Relaxed surfaces of Ta2InC (P63/mmc)

Miller indices refer to the conventional cell with roughly a = 3.1 Å, c = 30.0 Å. A slab's termination, or an adsorbate's site, needn't be the most stable one. Unless it was free, the lattice is the bulk crystal's, which may come from another functional.

A (0001) slab (4 C, 4 In and 8 Ta atoms), relaxed in r2SCAN:
16
Lattice="3.1377 0 0 -1.5688 2.7173 0 0 0 42.1183" pbc="T T F"
In 1.569 0.906 7.395
Ta 0 1.812 9.862
C 0 0 11.093
Ta 1.569 0.906 12.319
Ta 0 1.812 14.777
C 0 0 16.009
Ta 1.569 0.906 17.239
In 0 1.812 19.641
In 0 1.812 22.477
Ta 1.569 0.906 24.88
C 0 0 26.109
Ta 0 1.812 27.342
Ta 1.569 0.906 29.799
C 0 0 31.025
Ta 0 1.812 32.256
In 1.569 0.906 34.723
